Relaxed point defects in ZrO3Li2 (Cmcm)

Each is one defect in a periodic cell, named by the atoms that it adds and removes. Nearby atoms may have rearranged, and its site needn't be the most stable one. Unless it was free, the lattice is the bulk crystal's, which may come from another functional.

One O vacancy (Li36O53Zr18), loosely relaxed in r2SCAN:
107
Lattice="6.2871 -6.7399 -4.2254 -6.2871 -6.7399 -4.2254 2.0957 6.7399 -8.4508" pbc="T T T"
Zr 2.097 -5.416 -15.844
Zr 2.095 -8.05 -13.734
O 2.096 -5.73 -13.73
Li -0.001 -5.326 -13.731
O -0.003 -3.253 -13.73
Li 2.093 -3.281 -13.734
O 4.19 -3.255 -13.733
Li 0 -8.155 -11.622
O 2.092 -7.741 -11.62
O 0 -5.491 -11.617
O 4.189 -5.472 -11.621
Zr 2.098 -5.415 -11.619
O -2.084 -3.469 -11.615
Li -0.001 -3.457 -11.629
O 2.084 -3.47 -11.614
Li 4.195 -3.443 -11.618
Li -2.096 -1.406 -11.621
Li 2.096 -1.407 -11.62
Li 6.287 -1.397 -11.619
O -4.185 -0.997 -11.621
O -0.001 -0.981 -11.625
O 4.185 -1 -11.62
O -2.096 1.247 -11.615
O 2.096 1.246 -11.619
O 6.286 1.245 -11.616
Zr -0.001 1.315 -11.614
Zr 4.191 1.321 -11.62
Li -0.001 -10.034 -9.514
O 2.092 -10.003 -9.509
Zr -2.097 -8.059 -9.51
Zr 2.093 -8.06 -9.511
O -0.001 -7.982 -9.507
O -2.098 -5.739 -9.511
O 2.098 -5.739 -9.509
Li 0 -5.34 -9.505
Li 4.196 -5.33 -9.519
O -4.194 -3.253 -9.509
Li -2.097 -3.284 -9.494
O 0 -3.257 -9.462
Li 2.097 -3.286 -9.498
O 4.193 -3.255 -9.507
Li 6.288 -3.278 -9.512
Zr 0 -1.319 -9.509
Zr 4.193 -1.311 -9.508
O -2.092 -1.242 -9.491
O 2.091 -1.245 -9.491
O 6.287 -1.233 -9.507
O 0.002 1.009 -9.498
O 4.189 1.009 -9.508
Li -2.093 1.412 -9.499
Li 2.094 1.414 -9.498
Li 0.003 3.463 -9.503
O 2.098 3.491 -9.51
Li 4.19 3.462 -9.508
Li -2.097 -10.187 -7.393
O -0.001 -10.212 -7.392
Li 2.099 -10.188 -7.393
Li 4.19 -8.156 -7.392
Li -0.001 -8.148 -7.398
O 2.102 -7.751 -7.397
O -2.104 -7.749 -7.397
O -4.195 -5.509 -7.402
O 0.001 -5.515 -7.399
O 4.194 -5.508 -7.401
Zr -2.101 -5.433 -7.398
Zr 2.103 -5.437 -7.397
Li -4.2 -3.465 -7.402
O -2.121 -3.493 -7.399
Li 0.01 -3.503 -7.397
O 2.114 -3.495 -7.397
Li 4.202 -3.465 -7.399
O 6.287 -3.483 -7.399
Li 2.148 -1.465 -7.394
Li -2.148 -1.45 -7.393
O 4.195 -1.002 -7.396
Zr 0.001 1.336 -7.396
O 2.098 1.274 -7.397
Zr 4.189 1.326 -7.395
O -0.001 3.289 -7.396
Li 2.094 3.301 -7.395
Zr 2.096 -8.052 -5.281
O -4.191 -7.973 -5.282
Zr -2.096 -8.048 -5.281
O -0.001 -7.974 -5.283
O 4.191 -7.971 -5.285
O -2.096 -5.727 -5.286
O 2.097 -5.735 -5.283
O 6.287 -5.724 -5.28
Li -4.193 -5.326 -5.282
Li -0.003 -5.34 -5.287
Li 4.196 -5.33 -5.281
Li -2.097 -3.298 -5.295
O 0 -3.263 -5.33
Li 2.095 -3.292 -5.292
O 4.192 -3.262 -5.284
O -2.092 -1.251 -5.306
Zr -0.002 -1.325 -5.283
O 2.09 -1.25 -5.301
O 0 1.003 -5.296
Li 2.091 1.41 -5.294
O -2.088 -3.474 -3.173
Li -0.003 -3.456 -3.155
O 2.089 -3.475 -3.175
Li 2.095 -1.406 -3.171
O 0.001 -0.986 -3.166
Zr 0.001 1.307 -3.179
Zr -0.001 -1.304 -1.057

One O vacancy (Li36O53Zr18, charge +1, atomic moments summing to 0.4 μB), loosely relaxed in r2SCAN:
107
Lattice="6.2871 -6.7399 -4.2254 -6.2871 -6.7399 -4.2254 2.0957 6.7399 -8.4508" pbc="T T T"
Zr 2.096 -5.564 -15.85
O 2.097 -5.755 -13.755
O 0.042 -3.257 -13.771
O 4.152 -3.256 -13.771
Zr 2.095 -8.092 -13.705
Li 0.019 -5.3 -13.742
Li 4.175 -5.302 -13.742
Li 2.098 -3.255 -13.602
Li -0.006 -8.108 -11.629
O 2.093 -7.761 -11.612
O 0.006 -5.509 -11.626
O 4.187 -5.504 -11.628
Zr 2.097 -5.438 -11.625
O -2.087 -3.492 -11.634
Li 0.007 -3.467 -11.615
O 2.097 -3.486 -11.624
Li 4.189 -3.465 -11.615
Li -2.086 -1.492 -11.623
Li 6.28 -1.495 -11.622
Li 2.097 -1.371 -11.609
O -4.191 -1.016 -11.62
O -0.01 -1.012 -11.626
O 4.205 -1.007 -11.629
O 2.097 1.219 -11.628
O -2.122 1.285 -11.621
Zr 0.003 1.297 -11.618
Zr 4.192 1.301 -11.62
O 6.317 1.291 -11.622
Li -0.001 -9.992 -9.635
O 2.057 -9.997 -9.468
Zr -2.095 -8.035 -9.502
O 0.002 -7.955 -9.485
Zr 2.096 -8.046 -9.493
O -2.098 -5.723 -9.505
O 2.104 -5.728 -9.511
Li 0.001 -5.326 -9.512
Li 4.197 -5.322 -9.517
O -4.192 -3.29 -9.505
Li -2.085 -3.306 -9.511
O 0.004 -3.272 -9.504
Li 2.098 -3.282 -9.515
O 4.191 -3.264 -9.511
Li 6.277 -3.304 -9.509
O -2.101 -1.267 -9.515
Zr -0.005 -1.327 -9.511
Zr 4.198 -1.32 -9.514
O 6.292 -1.263 -9.513
O 2.097 -1.238 -9.514
O -0.011 0.998 -9.51
O 4.205 1 -9.514
Li 2.097 1.388 -9.507
Li -0.004 3.431 -9.512
O 2.097 3.45 -9.519
Li 4.197 3.431 -9.512
Li -2.207 -10.183 -7.396
Li 2.209 -10.191 -7.392
Li 4.199 -8.145 -7.4
O -2.094 -7.72 -7.393
O 2.097 -7.72 -7.392
Li 0.001 -7.607 -7.393
O 0.003 -5.553 -7.39
O -4.194 -5.496 -7.385
O 4.196 -5.486 -7.389
Zr -2.119 -5.409 -7.393
Zr 2.123 -5.404 -7.394
Li -4.207 -3.457 -7.383
O -2.099 -3.47 -7.381
Li 0.001 -3.459 -7.394
O 2.1 -3.465 -7.383
O 6.29 -3.483 -7.391
Li 4.208 -3.436 -7.404
Li -2.091 -1.414 -7.389
Li 2.099 -1.4 -7.398
O -0.004 -1.016 -7.401
O 4.199 -1.014 -7.394
O 2.098 1.227 -7.402
Zr -0.004 1.296 -7.394
Zr 4.199 1.304 -7.399
O -0.005 3.245 -7.409
Li 2.096 3.262 -7.401
O -4.19 -8.01 -5.286
Zr -2.1 -8.047 -5.287
O 0.002 -7.956 -5.298
Zr 2.103 -8.045 -5.287
O 4.193 -8.011 -5.286
O 6.287 -5.753 -5.272
O -2.109 -5.73 -5.28
O 2.114 -5.726 -5.282
Li -4.213 -5.296 -5.265
Li 0.002 -5.331 -5.282
Li 4.215 -5.282 -5.267
Li -2.089 -3.291 -5.277
O 0.002 -3.271 -5.286
Li 2.092 -3.284 -5.278
O -2.101 -1.252 -5.273
Zr 0 -1.323 -5.296
O 2.101 -1.244 -5.274
O -0.002 1.001 -5.275
Li 2.093 1.401 -5.294
O 4.231 -3.249 -5.246
O -2.088 -3.491 -3.172
Li 0.001 -3.474 -3.187
O 2.09 -3.488 -3.173
Li 2.092 -1.396 -3.175
O -0.001 -1.014 -3.174
Zr 0 1.305 -3.172
Zr 0.001 -1.351 -1.081

One O vacancy (Li36O53Zr18, charge +2), relaxed in r2SCAN:
107
Lattice="6.2871 -6.7399 -4.2254 -6.2871 -6.7399 -4.2254 2.0957 6.7399 -8.4508" pbc="T T T"
Zr 2.096 -5.75 -15.849
O 2.098 -5.764 -13.755
Li 0.04 -5.289 -13.751
O 0.117 -3.256 -13.842
O 4.079 -3.255 -13.84
Zr 2.098 -8.127 -13.655
Li 4.155 -5.296 -13.75
Li 2.098 -3.201 -13.494
O -2.074 -3.501 -11.653
Li -0.012 -8.054 -11.638
O 2.091 -7.768 -11.601
O 0.009 -5.517 -11.634
O 4.184 -5.506 -11.634
Zr 2.1 -5.439 -11.606
Li 0.013 -3.474 -11.59
O 2.095 -3.488 -11.603
Li 4.183 -3.47 -11.591
Li -2.065 -1.541 -11.629
Li 6.26 -1.544 -11.627
Li 2.095 -1.313 -11.597
O -4.193 -1.015 -11.628
O -0.022 -1.012 -11.632
O 4.217 -1.005 -11.634
O 2.098 1.191 -11.631
O -2.171 1.339 -11.624
Zr 0.007 1.289 -11.622
Zr 4.19 1.298 -11.625
O 6.367 1.348 -11.626
Li -0.003 -9.938 -9.748
Zr -2.092 -8.03 -9.496
Zr 2.095 -8.04 -9.476
O 0.003 -7.925 -9.48
O -2.097 -5.723 -9.506
O 2.107 -5.733 -9.503
Li 0.001 -5.326 -9.506
Li 4.196 -5.322 -9.519
O -4.191 -3.311 -9.523
Li -2.082 -3.321 -9.52
O 0.002 -3.275 -9.499
Li 2.101 -3.275 -9.519
O 4.192 -3.264 -9.516
Li 6.272 -3.312 -9.517
O -2.108 -1.278 -9.528
Zr -0.008 -1.332 -9.51
Zr 4.198 -1.321 -9.515
O 6.301 -1.266 -9.527
O 2.096 -1.225 -9.518
O -0.027 0.993 -9.524
O 4.218 0.999 -9.525
Li 2.097 1.346 -9.505
Li 0.004 3.41 -9.515
O 2.098 3.425 -9.518
Li 4.187 3.412 -9.516
O 1.976 -9.995 -9.397
Li -2.297 -10.153 -7.398
Li 2.3 -10.167 -7.391
Li 4.202 -8.12 -7.41
O -2.091 -7.702 -7.393
O 2.095 -7.7 -7.39
Li 0 -7.512 -7.389
O -4.202 -5.499 -7.379
O 0.002 -5.53 -7.385
O 4.203 -5.483 -7.386
Zr -2.128 -5.398 -7.391
Zr 2.132 -5.385 -7.39
Li -4.216 -3.469 -7.378
O -2.126 -3.461 -7.365
Li 0.002 -3.453 -7.395
O 2.12 -3.45 -7.37
O 6.295 -3.486 -7.416
Li 4.216 -3.426 -7.432
Li -2.09 -1.419 -7.377
Li 2.107 -1.388 -7.402
O -0.011 -1.019 -7.401
O 4.209 -1.017 -7.393
O 2.096 1.213 -7.409
Zr -0.007 1.288 -7.407
Zr 4.198 1.293 -7.405
O -0.016 3.235 -7.427
Li 2.093 3.229 -7.408
O -4.194 -8.032 -5.286
Zr -2.098 -8.043 -5.297
Zr 2.101 -8.04 -5.297
O 4.196 -8.035 -5.288
O 0.001 -7.925 -5.303
O 6.287 -5.763 -5.266
O -2.123 -5.732 -5.276
O 2.128 -5.726 -5.279
Li -4.232 -5.279 -5.258
Li 0.001 -5.336 -5.29
Li 4.234 -5.257 -5.264
Li -2.071 -3.298 -5.27
O 0.002 -3.276 -5.289
Li 2.081 -3.286 -5.275
O -2.103 -1.269 -5.266
Zr 0.001 -1.335 -5.303
O 2.104 -1.252 -5.27
O -0.005 0.989 -5.287
Li 2.094 1.381 -5.305
O 4.307 -3.244 -5.178
O -2.069 -3.505 -3.173
Li 0 -3.498 -3.212
O 2.071 -3.497 -3.175
Li 2.091 -1.366 -3.186
O -0.002 -1.014 -3.184
Zr -0.002 1.3 -3.19
Zr 0.001 -1.391 -1.14
